Relaxed structures: In0.4375Ga0.5625As0.5625P0.4375/In0.375Al0.375Ga0.25P on GaAs(001)

Each layer is strained to the substrate's lattice, and an alloy is one quasirandom cell.

A superlattice of the two layers (Al7As14Ga21In20P34), relaxed in r2SCAN:
96
Lattice="7.9917 0 0 0 7.9917 0 0 0 34.2376" pbc="T T T"
In 7.94 3.972 0.724
Ga 7.946 0.001 0.795
Ga 4.045 3.994 0.754
Ga 4.025 7.983 0.826
P 1.996 7.933 2.083
As 2.091 4.06 2.16
P 5.979 7.988 2.2
As 5.896 3.991 2.305
Ga 2.003 6.059 3.539
In 2.054 1.94 3.626
Ga 5.938 1.918 3.605
Ga 5.992 6.067 3.611
P 0.02 6.03 4.837
As 7.883 1.981 5.01
As 3.982 6.033 5.051
As 4.105 1.97 5.214
Ga 4.038 4.048 6.532
In 7.956 4.102 6.46
In 0.012 7.902 6.526
Ga 3.987 7.946 6.579
P 2.09 7.966 7.94
As 2.073 4.007 7.957
As 5.926 4.129 8.084
As 5.906 7.873 8.052
In 2.013 1.932 9.513
In 5.992 1.981 9.554
In 2.042 6.045 9.558
Ga 5.949 6.03 9.608
P 7.895 6.101 10.936
P 0.018 1.867 11.055
P 4.093 6.018 11.059
As 3.989 1.988 11.193
In 7.97 4.02 12.375
Ga 4.031 4.099 12.434
Ga 7.956 7.938 12.439
Ga 4.024 7.9 12.5
P 1.991 7.845 13.749
P 5.993 7.961 13.85
As 5.911 4.013 13.946
As 2.091 4.142 13.856
In 2.066 1.926 15.183
Ga 5.939 1.919 15.221
Ga 1.996 6.074 15.32
Ga 6.006 6.063 15.291
As 7.909 1.983 16.589
P 7.98 6.031 16.588
As 4.089 1.961 16.801
As 4.026 6.042 16.769
In 7.948 4.036 18.134
Al 4.033 3.998 18.159
In 7.956 7.975 18.194
Ga 4.041 0.007 18.257
P 2.098 4.005 19.484
P 5.885 3.921 19.623
P 2.086 7.991 19.567
P 5.915 0.083 19.7
In 2.034 2.03 21.052
Ga 5.946 2.028 21.069
In 2.055 5.969 21.061
In 5.946 5.972 21.103
P 7.894 2.104 22.436
P 0.014 5.89 22.535
P 4.083 2.006 22.558
P 3.988 5.995 22.673
Al 4.006 0.024 23.904
In 7.981 0.024 23.9
Al 4.005 3.978 23.903
Al 7.975 3.977 23.896
P 2.007 3.978 25.212
P 5.977 3.993 25.226
P 2.109 0.01 25.309
P 5.884 0.001 25.317
Al 2.039 2.018 26.572
Ga 5.94 2.019 26.575
Al 2.042 5.968 26.575
Ga 5.944 5.971 26.579
P 7.987 2.005 27.763
P 7.981 5.981 27.794
P 3.989 2.03 27.959
P 4.007 5.959 27.988
Ga 4.006 0.018 29.26
In 7.969 0.017 29.288
In 7.968 3.972 29.322
Al 4.01 3.973 29.356
P 2.108 7.991 30.637
P 5.871 0.099 30.707
P 2.087 3.992 30.714
P 5.896 3.879 30.792
In 5.946 6.021 32.144
Ga 5.93 1.948 32.192
In 2.046 1.961 32.205
In 2.053 6.025 32.201
P 7.882 1.867 33.552
P 7.97 6.107 33.622
P 4.093 1.974 33.708
P 4.029 6.006 33.756
